Relaxed structures from a DFT study of the hcp Ru(10-10) / 3.5 O atoms per nm² / hcp Ru(10-10) junction

They can include metastable forms and reference structures, such as a clean host or a free molecule. Learned potentials proposed many of the starting structures, and made any amorphous part.

The stack (O2Ru99), relaxed in r2SCAN under constraints:
101
Lattice="6.8862 0 0 3.1517 8.369 0 0 0 36" pbc="T T F"
Ru 5.824 0.837 6.5
Ru 3.7 2.511 6.5
Ru 1.576 4.185 6.5
Ru 6.338 5.858 6.5
Ru 4.214 7.532 6.5
Ru 3.443 0 7.281
Ru 1.319 1.674 7.281
Ru 6.081 3.348 7.281
Ru 3.957 5.021 7.281
Ru 8.719 6.695 7.281
Ru 0 0 8.842
Ru 4.762 1.674 8.842
Ru 2.638 3.348 8.842
Ru 7.4 5.021 8.842
Ru 5.276 6.695 8.842
Ru 2.381 0.837 9.623
Ru 7.143 2.511 9.623
Ru 5.019 4.185 9.623
Ru 2.895 5.858 9.623
Ru 7.657 7.532 9.623
Ru 5.824 0.837 11.18
Ru 3.698 2.509 11.189
Ru 1.573 4.176 11.182
Ru 6.341 5.867 11.182
Ru 4.216 7.534 11.189
Ru 3.443 0.007 11.969
Ru 1.319 1.667 11.969
Ru 6.074 3.353 11.994
Ru 3.957 5.021 11.964
Ru 8.725 6.69 11.994
Ru 0 0 13.542
Ru 4.762 1.674 13.542
Ru 2.645 3.355 13.53
Ru 7.4 5.022 13.544
Ru 5.269 6.688 13.53
Ru 2.381 0.837 14.321
Ru 7.141 2.517 14.326
Ru 5.034 4.164 14.262
Ru 2.88 5.879 14.262
Ru 7.658 7.526 14.326
Ru 8.409 4.212 15.849
Ru 6.39 5.831 15.849
Ru 5.824 0.837 15.885
Ru 3.728 2.45 15.858
Ru 4.186 7.593 15.858
Ru 3.478 0.002 16.678
Ru 1.283 1.672 16.678
Ru 6.129 3.312 16.692
O 3.274 4.138 16.686
O 4.64 5.905 16.686
Ru 8.671 6.731 16.692
Ru 6.873 0.001 18.267
Ru 4.775 1.673 18.267
Ru 2.63 3.338 18.334
Ru 7.4 5.022 18.27
Ru 5.283 6.705 18.334
Ru 2.381 0.837 19.047
Ru 7.149 2.511 19.058
Ru 5.046 4.158 19.108
Ru 2.867 5.885 19.108
Ru 7.65 7.533 19.058
Ru 5.824 0.837 20.607
Ru 3.692 2.503 20.609
Ru 8.46 4.18 20.61
Ru 6.34 5.863 20.61
Ru 4.222 7.541 20.609
Ru 3.446 0.005 21.398
Ru 1.316 1.669 21.398
Ru 6.068 3.355 21.38
Ru 3.957 5.022 21.392
Ru 8.732 6.688 21.38
Ru 6.881 0.002 22.961
Ru 4.767 1.672 22.961
Ru 2.637 3.347 22.959
Ru 7.4 5.022 22.964
Ru 5.276 6.696 22.959
Ru 2.381 0.837 23.741
Ru 7.145 2.51 23.744
Ru 5.02 4.184 23.746
Ru 2.893 5.86 23.746
Ru 7.654 7.533 23.744
Ru 5.824 0.837 25.306
Ru 3.7 2.511 25.306
Ru 1.576 4.185 25.306
Ru 6.338 5.859 25.306
Ru 4.214 7.532 25.306
Ru 3.443 0 26.086
Ru 1.319 1.674 26.086
Ru 6.081 3.348 26.086
Ru 3.957 5.022 26.086
Ru 8.719 6.695 26.086
Ru 0 0 27.648
Ru 4.762 1.674 27.648
Ru 2.638 3.348 27.648
Ru 7.4 5.022 27.648
Ru 5.276 6.695 27.648
Ru 2.381 0.837 28.428
Ru 7.143 2.511 28.428
Ru 5.019 4.185 28.428
Ru 2.895 5.859 28.428
Ru 7.657 7.532 28.428

The stack (O2Ru99), relaxed in r2SCAN under constraints:
101
Lattice="6.8862 0 0 3.1517 8.369 0 0 0 36" pbc="T T F"
Ru 5.824 0.837 6.5
Ru 3.7 2.511 6.5
Ru 1.576 4.185 6.5
Ru 6.338 5.858 6.5
Ru 4.214 7.532 6.5
Ru 3.443 0 7.281
Ru 1.319 1.674 7.281
Ru 6.081 3.348 7.281
Ru 3.957 5.021 7.281
Ru 8.719 6.695 7.281
Ru 0 0 8.842
Ru 4.762 1.674 8.842
Ru 2.638 3.348 8.842
Ru 7.4 5.021 8.842
Ru 5.276 6.695 8.842
Ru 2.381 0.837 9.623
Ru 7.143 2.511 9.623
Ru 5.019 4.185 9.623
Ru 2.895 5.858 9.623
Ru 7.657 7.532 9.623
Ru 5.82 0.841 11.187
Ru 3.7 2.51 11.188
Ru 1.579 4.181 11.178
Ru 6.336 5.86 11.183
Ru 4.207 7.537 11.178
Ru 3.443 0.004 11.972
Ru 1.315 1.675 11.967
Ru 6.086 3.343 11.976
Ru 3.95 5.026 11.972
Ru 8.718 6.697 11.965
Ru 4.766 1.674 13.537
Ru 2.631 3.341 13.537
Ru 7.396 5.027 13.546
Ru 5.283 6.694 13.535
Ru 3.166 8.361 13.546
Ru 2.395 0.84 14.325
Ru 7.131 2.507 14.339
Ru 5.004 4.161 14.28
Ru 2.896 5.847 14.327
Ru 7.656 7.536 14.317
Ru 6.335 5.881 15.734
Ru 4.171 7.575 15.834
Ru 5.805 0.837 15.898
Ru 3.698 2.5 15.899
Ru 1.609 4.166 15.871
Ru 3.442 0.006 16.63
Ru 3.881 5.076 16.63
Ru 1.307 1.683 16.68
Ru 6.137 3.332 16.671
Ru 8.739 6.675 16.683
O 5.717 5.219 17.549
Ru 4.817 1.638 18.27
Ru 2.658 3.345 18.268
O 5.915 7.5 18.266
Ru 10.023 8.351 18.259
Ru 7.531 4.945 18.372
Ru 2.936 5.831 19.05
Ru 2.378 0.857 19.082
Ru 7.194 2.44 19.084
Ru 7.705 7.472 19.094
Ru 5.02 4.136 19.172
Ru 5.844 0.786 20.621
Ru 3.722 2.471 20.639
Ru 1.618 4.15 20.619
Ru 6.38 5.822 20.706
Ru 4.227 7.503 20.659
Ru 1.349 1.647 21.407
Ru 6.108 3.317 21.403
Ru 3.997 4.989 21.402
Ru 8.754 6.667 21.41
Ru 6.615 8.329 21.423
Ru 4.794 1.644 22.977
Ru 2.674 3.309 22.987
Ru 7.431 4.985 22.962
Ru 5.301 6.661 22.988
Ru 3.192 8.328 22.954
Ru 2.412 0.801 23.763
Ru 7.176 2.47 23.771
Ru 5.047 4.147 23.765
Ru 2.919 5.817 23.772
Ru 7.693 7.499 23.761
Ru 5.855 0.8 25.327
Ru 3.731 2.474 25.327
Ru 1.607 4.148 25.327
Ru 6.369 5.822 25.327
Ru 4.245 7.495 25.327
Ru 1.35 1.637 26.108
Ru 6.112 3.311 26.108
Ru 3.988 4.985 26.108
Ru 8.75 6.658 26.108
Ru 6.626 8.332 26.108
Ru 4.793 1.637 27.669
Ru 2.669 3.311 27.669
Ru 7.431 4.985 27.669
Ru 5.307 6.658 27.669
Ru 3.182 8.332 27.669
Ru 2.412 0.8 28.45
Ru 7.174 2.474 28.45
Ru 5.05 4.148 28.45
Ru 2.926 5.822 28.45
Ru 7.688 7.495 28.45

The stack (O2Ru99), relaxed in r2SCAN under constraints:
101
Lattice="6.8862 0 0 3.1517 8.369 0 0 0 36" pbc="T T F"
Ru 5.824 0.837 6.5
Ru 3.7 2.511 6.5
Ru 1.576 4.185 6.5
Ru 6.338 5.858 6.5
Ru 4.214 7.532 6.5
Ru 3.443 0 7.281
Ru 1.319 1.674 7.281
Ru 6.081 3.348 7.281
Ru 3.957 5.021 7.281
Ru 8.719 6.695 7.281
Ru 0 0 8.842
Ru 4.762 1.674 8.842
Ru 2.638 3.348 8.842
Ru 7.4 5.021 8.842
Ru 5.276 6.695 8.842
Ru 2.381 0.837 9.623
Ru 7.143 2.511 9.623
Ru 5.019 4.185 9.623
Ru 2.895 5.858 9.623
Ru 7.657 7.532 9.623
Ru 5.83 0.832 11.178
Ru 3.702 2.509 11.183
Ru 8.459 4.188 11.178
Ru 6.337 5.859 11.188
Ru 4.218 7.529 11.187
Ru 1.32 1.672 11.965
Ru 6.087 3.344 11.972
Ru 3.952 5.026 11.976
Ru 8.723 6.694 11.967
Ru 6.595 8.365 11.972
Ru 6.872 0.009 13.546
Ru 4.755 1.676 13.535
Ru 2.642 3.342 13.546
Ru 7.407 5.028 13.537
Ru 5.272 6.696 13.537
Ru 2.381 0.834 14.317
Ru 7.142 2.522 14.327
Ru 5.033 4.208 14.28
Ru 2.906 5.862 14.339
Ru 7.643 7.529 14.325
Ru 3.703 2.489 15.734
Ru 5.866 0.794 15.834
Ru 8.429 4.204 15.871
Ru 6.34 5.869 15.899
Ru 4.232 7.532 15.898
Ru 6.157 3.294 16.63
Ru 6.595 8.363 16.63
Ru 1.299 1.695 16.683
Ru 3.901 5.038 16.671
Ru 8.73 6.686 16.68
O 4.321 3.15 17.55
Ru 0.015 0.018 18.259
O 4.122 0.87 18.266
Ru 7.379 5.024 18.268
Ru 5.22 6.732 18.27
Ru 2.507 3.424 18.372
Ru 7.101 2.539 19.05
Ru 2.332 0.898 19.094
Ru 2.843 5.93 19.084
Ru 7.659 7.513 19.082
Ru 5.017 4.234 19.172
Ru 8.42 4.219 20.619
Ru 6.315 5.899 20.639
Ru 4.193 7.583 20.621
Ru 5.811 0.867 20.659
Ru 3.657 2.547 20.706
Ru 3.422 0.041 21.423
Ru 1.283 1.703 21.41
Ru 6.04 3.38 21.403
Ru 3.929 5.053 21.404
Ru 8.689 6.723 21.407
Ru 6.846 0.041 22.954
Ru 4.736 1.709 22.988
Ru 2.607 3.384 22.962
Ru 7.363 5.061 22.987
Ru 5.243 6.726 22.977
Ru 2.344 0.871 23.761
Ru 7.118 2.552 23.772
Ru 4.99 4.223 23.765
Ru 2.862 5.9 23.771
Ru 7.625 7.569 23.764
Ru 5.793 0.874 25.327
Ru 3.669 2.548 25.327
Ru 8.431 4.222 25.327
Ru 6.307 5.896 25.327
Ru 4.182 7.57 25.327
Ru 3.412 0.037 26.108
Ru 1.288 1.711 26.108
Ru 6.05 3.385 26.108
Ru 3.926 5.059 26.108
Ru 8.688 6.733 26.108
Ru 6.855 0.037 27.669
Ru 4.731 1.711 27.669
Ru 2.607 3.385 27.669
Ru 7.369 5.059 27.669
Ru 5.245 6.733 27.669
Ru 2.35 0.874 28.45
Ru 7.112 2.548 28.45
Ru 4.988 4.222 28.45
Ru 2.863 5.896 28.45
Ru 7.626 7.57 28.45

The stack (O2Ru99), relaxed in r2SCAN under constraints:
101
Lattice="6.8862 0 0 3.1517 8.369 0 0 0 36" pbc="T T F"
Ru 5.824 0.837 6.5
Ru 3.7 2.511 6.5
Ru 1.576 4.185 6.5
Ru 6.338 5.858 6.5
Ru 4.214 7.532 6.5
Ru 3.443 0 7.281
Ru 1.319 1.674 7.281
Ru 6.081 3.348 7.281
Ru 3.957 5.021 7.281
Ru 8.719 6.695 7.281
Ru 0 0 8.842
Ru 4.762 1.674 8.842
Ru 2.638 3.348 8.842
Ru 7.4 5.021 8.842
Ru 5.276 6.695 8.842
Ru 2.381 0.837 9.623
Ru 7.143 2.511 9.623
Ru 5.019 4.185 9.623
Ru 2.895 5.858 9.623
Ru 7.657 7.532 9.623
Ru 5.821 0.839 11.191
Ru 3.702 2.509 11.193
Ru 8.461 4.186 11.18
Ru 6.338 5.858 11.189
Ru 4.215 7.53 11.181
Ru 1.32 1.673 11.975
Ru 6.084 3.351 11.973
Ru 3.955 5.023 11.973
Ru 8.717 6.694 11.977
Ru 6.592 8.366 11.973
Ru 4.764 1.674 13.517
Ru 2.631 3.35 13.524
Ru 7.397 5.023 13.54
Ru 5.279 6.698 13.54
Ru 3.155 8.364 13.526
Ru 2.377 0.839 14.306
Ru 7.15 2.504 14.312
Ru 5.013 4.196 14.313
Ru 2.896 5.863 14.321
Ru 7.657 7.524 14.311
Ru 5.884 0.834 15.861
Ru 3.679 2.576 15.865
Ru 1.584 4.167 15.88
Ru 6.338 5.842 15.881
Ru 4.196 7.541 15.87
Ru 1.307 1.673 16.698
Ru 6.116 3.387 16.658
Ru 3.953 5.033 16.679
Ru 8.721 6.681 16.686
Ru 6.539 8.297 16.692
O 4.57 1.431 17.173
Ru 2.578 3.369 18.234
Ru 3.186 8.317 18.239
Ru 7.409 5.003 18.256
Ru 5.256 6.704 18.257
Ru 2.351 0.813 19.046
Ru 5.015 4.191 19.046
Ru 2.905 5.843 19.047
Ru 7.625 7.492 19.037
Ru 7.131 2.5 19.056
O 5.081 2.096 19.24
Ru 5.858 0.8 20.618
Ru 3.656 2.542 20.621
Ru 1.588 4.176 20.606
Ru 6.341 5.866 20.598
Ru 4.2 7.54 20.605
Ru 1.338 1.676 21.403
Ru 6.094 3.365 21.42
Ru 3.96 5.048 21.399
Ru 8.706 6.689 21.388
Ru 6.59 8.364 21.364
Ru 6.88 0.002 22.945
Ru 2.642 3.35 22.948
Ru 4.757 1.671 22.972
Ru 7.399 5.025 22.956
Ru 5.278 6.7 22.954
Ru 2.375 0.838 23.742
Ru 7.145 2.511 23.743
Ru 5.016 4.189 23.744
Ru 2.894 5.86 23.739
Ru 7.655 7.529 23.742
Ru 5.823 0.839 25.305
Ru 3.698 2.512 25.305
Ru 8.46 4.186 25.305
Ru 6.336 5.86 25.305
Ru 4.212 7.534 25.305
Ru 3.442 0.002 26.085
Ru 1.317 1.676 26.085
Ru 6.079 3.349 26.085
Ru 3.955 5.023 26.085
Ru 8.717 6.697 26.085
Ru 6.885 0.002 27.647
Ru 4.761 1.676 27.647
Ru 2.636 3.349 27.647
Ru 7.398 5.023 27.647
Ru 5.274 6.697 27.647
Ru 2.379 0.839 28.427
Ru 7.142 2.512 28.427
Ru 5.017 4.186 28.427
Ru 2.893 5.86 28.427
Ru 7.655 7.534 28.427

The stack (O2Ru99), relaxed in r2SCAN under constraints:
101
Lattice="6.8862 0 0 3.1517 8.369 0 0 0 36" pbc="T T F"
Ru 5.824 0.837 6.5
Ru 3.7 2.511 6.5
Ru 1.576 4.185 6.5
Ru 6.338 5.858 6.5
Ru 4.214 7.532 6.5
Ru 3.443 0 7.281
Ru 1.319 1.674 7.281
Ru 6.081 3.348 7.281
Ru 3.957 5.021 7.281
Ru 8.719 6.695 7.281
Ru 0 0 8.842
Ru 4.762 1.674 8.842
Ru 2.638 3.348 8.842
Ru 7.4 5.021 8.842
Ru 5.276 6.695 8.842
Ru 2.381 0.837 9.623
Ru 7.143 2.511 9.623
Ru 5.019 4.185 9.623
Ru 2.895 5.858 9.623
Ru 7.657 7.532 9.623
Ru 5.828 0.835 11.185
Ru 3.7 2.505 11.188
Ru 1.574 4.18 11.186
Ru 6.342 5.856 11.184
Ru 4.214 7.533 11.183
Ru 3.447 0.003 11.974
Ru 1.323 1.675 11.971
Ru 6.078 3.343 11.988
Ru 3.953 5.017 11.956
Ru 8.724 6.693 11.974
Ru 6.884 0.026 13.524
Ru 7.423 5.018 13.524
Ru 5.293 6.718 13.502
Ru 4.747 1.666 13.554
Ru 2.63 3.338 13.559
Ru 2.387 0.847 14.326
Ru 7.13 2.512 14.338
Ru 5.048 4.164 14.285
Ru 2.852 5.884 14.296
Ru 7.671 7.516 14.319
O 4.263 5.522 15.697
Ru 5.848 0.783 15.883
Ru 3.692 2.467 15.891
Ru 8.42 4.155 15.905
Ru 6.347 5.844 15.871
Ru 4.215 7.535 15.874
Ru 1.315 1.672 16.682
Ru 6.116 3.277 16.659
Ru 8.687 6.678 16.696
Ru 6.612 8.333 16.671
O 4.27 4.005 17.26
Ru 7.41 5.004 18.245
Ru 3.163 8.328 18.249
Ru 4.778 1.605 18.283
Ru 2.649 3.306 18.271
Ru 5.302 6.707 18.265
Ru 2.373 0.802 19.039
Ru 7.669 7.497 19.042
Ru 7.165 2.468 19.058
Ru 5.021 4.168 19.116
Ru 2.878 5.855 19.066
Ru 5.843 0.8 20.604
Ru 3.711 2.456 20.626
Ru 1.592 4.138 20.594
Ru 6.356 5.821 20.6
Ru 4.234 7.501 20.606
Ru 1.331 1.639 21.384
Ru 6.097 3.313 21.377
Ru 3.978 4.979 21.378
Ru 8.743 6.646 21.369
Ru 6.61 8.33 21.387
Ru 4.778 1.636 22.945
Ru 7.414 4.985 22.946
Ru 5.29 6.658 22.947
Ru 3.164 8.332 22.948
Ru 2.651 3.312 22.95
Ru 2.396 0.798 23.732
Ru 7.159 2.473 23.738
Ru 5.033 4.15 23.734
Ru 2.905 5.823 23.737
Ru 7.668 7.496 23.73
Ru 5.839 0.799 25.295
Ru 3.715 2.473 25.295
Ru 1.591 4.147 25.295
Ru 6.353 5.821 25.295
Ru 4.229 7.494 25.295
Ru 1.334 1.636 26.076
Ru 6.096 3.31 26.076
Ru 3.972 4.984 26.076
Ru 8.734 6.658 26.076
Ru 6.61 8.331 26.076
Ru 4.777 1.636 27.637
Ru 2.653 3.31 27.637
Ru 7.415 4.984 27.637
Ru 5.291 6.658 27.637
Ru 3.167 8.331 27.637
Ru 2.396 0.799 28.418
Ru 7.158 2.473 28.418
Ru 5.034 4.147 28.418
Ru 2.91 5.821 28.418
Ru 7.672 7.494 28.418

The stack (O2Ru99), relaxed in r2SCAN under constraints:
101
Lattice="6.8862 0 0 3.1517 8.369 0 0 0 36" pbc="T T F"
Ru 5.824 0.837 6.5
Ru 3.7 2.511 6.5
Ru 1.576 4.185 6.5
Ru 6.338 5.858 6.5
Ru 4.214 7.532 6.5
Ru 3.443 0 7.281
Ru 1.319 1.674 7.281
Ru 6.081 3.348 7.281
Ru 3.957 5.021 7.281
Ru 8.719 6.695 7.281
Ru 0 0 8.842
Ru 4.762 1.674 8.842
Ru 2.638 3.348 8.842
Ru 7.4 5.021 8.842
Ru 5.276 6.695 8.842
Ru 2.381 0.837 9.623
Ru 7.143 2.511 9.623
Ru 5.019 4.185 9.623
Ru 2.895 5.858 9.623
Ru 7.657 7.532 9.623
Ru 5.826 0.837 11.184
Ru 3.695 2.514 11.178
Ru 8.459 4.185 11.186
Ru 6.337 5.858 11.187
Ru 4.219 7.53 11.18
Ru 3.444 0 11.968
Ru 1.323 1.67 11.974
Ru 6.076 3.355 11.972
Ru 3.954 5.022 11.968
Ru 8.721 6.694 11.971
Ru 6.878 -0.001 13.54
Ru 4.762 1.671 13.545
Ru 2.652 3.349 13.541
Ru 7.411 5.025 13.538
Ru 5.272 6.696 13.536
Ru 2.362 0.832 14.319
Ru 7.161 2.529 14.278
Ru 5.028 4.19 14.341
Ru 2.901 5.856 14.321
Ru 7.65 7.522 14.318
Ru 5.8 0.818 15.734
Ru 3.676 2.497 15.853
Ru 1.587 4.211 15.879
Ru 6.352 5.879 15.889
Ru 4.237 7.487 15.882
Ru 1.302 1.65 16.631
Ru 6.082 3.435 16.618
Ru 3.438 0.02 16.682
Ru 3.986 4.998 16.683
Ru 8.724 6.699 16.695
O 6.26 1.579 17.559
O 3.87 1.711 17.855
Ru 2.65 3.339 18.28
Ru 7.438 4.995 18.251
Ru 5.288 6.687 18.263
Ru 3.228 8.249 18.367
Ru 2.473 0.83 19.069
Ru 5.07 4.177 19.066
Ru 2.919 5.815 19.054
Ru 7.67 7.474 19.071
Ru 7.148 2.514 19.166
Ru 1.614 4.16 20.612
Ru 6.37 5.831 20.614
Ru 4.253 7.497 20.608
Ru 5.845 0.795 20.669
Ru 3.747 2.493 20.662
Ru 1.353 1.646 21.373
Ru 6.119 3.311 21.39
Ru 3.999 4.995 21.404
Ru 8.745 6.655 21.398
Ru 6.63 8.345 21.397
Ru 2.676 3.311 22.941
Ru 3.189 8.341 22.945
Ru 4.797 1.646 22.97
Ru 7.429 4.993 22.966
Ru 5.319 6.66 22.971
Ru 2.932 5.828 23.749
Ru 7.695 7.501 23.749
Ru 2.417 0.801 23.756
Ru 7.182 2.483 23.754
Ru 5.052 4.159 23.755
Ru 5.86 0.807 25.312
Ru 3.736 2.48 25.312
Ru 1.612 4.154 25.312
Ru 6.374 5.828 25.312
Ru 4.25 7.502 25.312
Ru 1.355 1.644 26.093
Ru 6.117 3.317 26.093
Ru 3.993 4.991 26.093
Ru 8.755 6.665 26.093
Ru 6.631 8.339 26.093
Ru 4.798 1.644 27.654
Ru 2.674 3.317 27.654
Ru 7.436 4.991 27.654
Ru 5.312 6.665 27.654
Ru 3.188 8.339 27.654
Ru 2.417 0.807 28.435
Ru 7.179 2.48 28.435
Ru 5.055 4.154 28.435
Ru 2.931 5.828 28.435
Ru 7.693 7.502 28.435

The stack (O2Ru99), relaxed in r2SCAN under constraints:
101
Lattice="6.8862 0 0 3.1517 8.369 0 0 0 36" pbc="T T F"
Ru 5.824 0.837 6.5
Ru 3.7 2.511 6.5
Ru 1.576 4.185 6.5
Ru 6.338 5.858 6.5
Ru 4.214 7.532 6.5
Ru 3.443 0 7.281
Ru 1.319 1.674 7.281
Ru 6.081 3.348 7.281
Ru 3.957 5.021 7.281
Ru 8.719 6.695 7.281
Ru 0 0 8.842
Ru 4.762 1.674 8.842
Ru 2.638 3.348 8.842
Ru 7.4 5.021 8.842
Ru 5.276 6.695 8.842
Ru 2.381 0.837 9.623
Ru 7.143 2.511 9.623
Ru 5.019 4.185 9.623
Ru 2.895 5.858 9.623
Ru 7.657 7.532 9.623
Ru 5.821 0.839 11.181
Ru 3.696 2.513 11.183
Ru 1.576 4.185 11.185
Ru 6.341 5.857 11.183
Ru 4.216 7.53 11.181
Ru 3.443 0 11.973
Ru 1.315 1.676 11.971
Ru 6.08 3.347 11.971
Ru 3.957 5.023 11.971
Ru 8.723 6.693 11.971
Ru 4.77 1.676 13.538
Ru 2.64 3.352 13.537
Ru 7.397 5.017 13.537
Ru 5.267 6.694 13.538
Ru 0 0 13.553
Ru 2.396 0.85 14.295
Ru 7.145 2.511 14.332
Ru 5.019 4.185 14.316
Ru 2.893 5.858 14.333
Ru 7.642 7.52 14.295
Ru 5.81 0.83 15.813
Ru 4.227 7.54 15.814
Ru 3.689 2.54 15.866
Ru 1.576 4.185 15.881
Ru 6.348 5.829 15.866
Ru 3.443 0 16.612
Ru 1.338 1.686 16.661
Ru 6.085 3.34 16.677
Ru 3.953 5.03 16.677
Ru 8.699 6.683 16.661
O 5.805 0.102 17.774
O 4.23 8.269 17.776
Ru 2.646 3.346 18.239
Ru 7.391 5.024 18.239
Ru 4.724 1.72 18.291
Ru 5.313 6.65 18.29
Ru 7.164 2.539 19.05
Ru 5.019 4.185 19.031
Ru 2.873 5.832 19.05
Ru 2.344 0.838 19.054
Ru 7.693 7.532 19.055
Ru 5.831 0.85 20.639
Ru 3.701 2.514 20.585
Ru 1.576 4.185 20.591
Ru 6.337 5.856 20.585
Ru 4.206 7.521 20.639
Ru 3.443 0.001 21.344
Ru 1.318 1.671 21.365
Ru 6.087 3.355 21.374
Ru 3.95 5.016 21.374
Ru 8.719 6.7 21.365
Ru 0 0.001 22.939
Ru 4.762 1.669 22.913
Ru 2.63 3.351 22.94
Ru 7.407 5.019 22.94
Ru 5.276 6.701 22.913
Ru 2.383 0.841 23.724
Ru 7.142 2.512 23.721
Ru 5.019 4.185 23.722
Ru 2.895 5.858 23.721
Ru 7.654 7.529 23.724
Ru 5.824 0.837 25.283
Ru 3.7 2.511 25.283
Ru 1.576 4.185 25.283
Ru 6.338 5.859 25.283
Ru 4.214 7.533 25.283
Ru 3.443 0.001 26.064
Ru 1.319 1.674 26.064
Ru 6.081 3.348 26.064
Ru 3.957 5.022 26.064
Ru 8.719 6.696 26.064
Ru 0 0.001 27.625
Ru 4.762 1.674 27.625
Ru 2.638 3.348 27.625
Ru 7.4 5.022 27.625
Ru 5.276 6.696 27.625
Ru 2.381 0.837 28.406
Ru 7.143 2.511 28.406
Ru 5.019 4.185 28.406
Ru 2.895 5.859 28.406
Ru 7.657 7.533 28.406

The stack (O2Ru99), relaxed in r2SCAN under constraints:
101
Lattice="6.8862 0 0 3.1517 8.369 0 0 0 36" pbc="T T F"
Ru 5.824 0.837 6.5
Ru 3.7 2.511 6.5
Ru 1.576 4.185 6.5
Ru 6.338 5.858 6.5
Ru 4.214 7.532 6.5
Ru 3.443 0 7.281
Ru 1.319 1.674 7.281
Ru 6.081 3.348 7.281
Ru 3.957 5.021 7.281
Ru 8.719 6.695 7.281
Ru 0 0 8.842
Ru 4.762 1.674 8.842
Ru 2.638 3.348 8.842
Ru 7.4 5.021 8.842
Ru 5.276 6.695 8.842
Ru 2.381 0.837 9.623
Ru 7.143 2.511 9.623
Ru 5.019 4.185 9.623
Ru 2.895 5.858 9.623
Ru 7.657 7.532 9.623
Ru 5.823 0.832 11.188
Ru 3.716 2.499 11.2
Ru 1.584 4.19 11.185
Ru 6.345 5.859 11.18
Ru 4.202 7.541 11.201
Ru 1.319 1.676 11.975
Ru 6.085 3.35 11.976
Ru 3.959 5.018 11.983
Ru 8.71 6.686 11.972
Ru 6.595 8.358 11.976
Ru 4.743 1.666 13.513
Ru 2.633 3.344 13.538
Ru 7.396 5.029 13.541
Ru 3.158 8.338 13.495
Ru 5.281 6.697 13.56
Ru 7.158 2.545 14.219
Ru 2.4 0.84 14.318
Ru 5.009 4.183 14.322
Ru 2.898 5.863 14.32
Ru 7.645 7.538 14.35
Ru 4.302 7.559 15.849
O 6.481 1.802 15.855
Ru 3.676 2.509 15.901
Ru 1.612 4.125 15.871
Ru 6.285 5.854 15.883
O 9.459 8.129 16.534
Ru 1.377 1.679 16.729
Ru 6.035 3.438 16.741
Ru 3.951 5.009 16.696
Ru 8.545 6.492 16.688
Ru 6.601 8.346 16.665
Ru 4.727 1.684 18.32
Ru 2.632 3.334 18.279
Ru 7.371 4.995 18.328
Ru 5.278 6.689 18.272
Ru 0.025 0.054 18.354
Ru 2.371 0.83 19.073
Ru 7.133 2.517 19.087
Ru 5.01 4.194 19.064
Ru 2.893 5.852 19.073
Ru 7.641 7.532 19.07
Ru 5.82 0.828 20.622
Ru 3.701 2.504 20.602
Ru 1.576 4.185 20.626
Ru 6.326 5.859 20.623
Ru 4.215 7.523 20.627
Ru 1.319 1.673 21.405
Ru 6.077 3.345 21.404
Ru 3.946 5.02 21.408
Ru 8.713 6.691 21.397
Ru 6.594 8.36 21.406
Ru 4.753 1.675 22.973
Ru 2.636 3.343 22.974
Ru 7.397 5.019 22.967
Ru 5.273 6.691 22.979
Ru 3.149 8.364 22.969
Ru 2.378 0.833 23.754
Ru 7.139 2.507 23.75
Ru 5.016 4.181 23.755
Ru 2.892 5.853 23.755
Ru 7.654 7.531 23.755
Ru 5.82 0.834 25.317
Ru 3.696 2.508 25.317
Ru 8.458 4.181 25.317
Ru 6.334 5.855 25.317
Ru 4.21 7.529 25.317
Ru 1.315 1.671 26.097
Ru 6.077 3.345 26.097
Ru 3.953 5.018 26.097
Ru 8.715 6.692 26.097
Ru 6.591 8.366 26.097
Ru 4.758 1.671 27.659
Ru 2.634 3.345 27.659
Ru 7.396 5.018 27.659
Ru 5.272 6.692 27.659
Ru 10.034 8.366 27.659
Ru 2.377 0.834 28.439
Ru 7.139 2.508 28.439
Ru 5.015 4.181 28.439
Ru 2.891 5.855 28.439
Ru 7.653 7.529 28.439
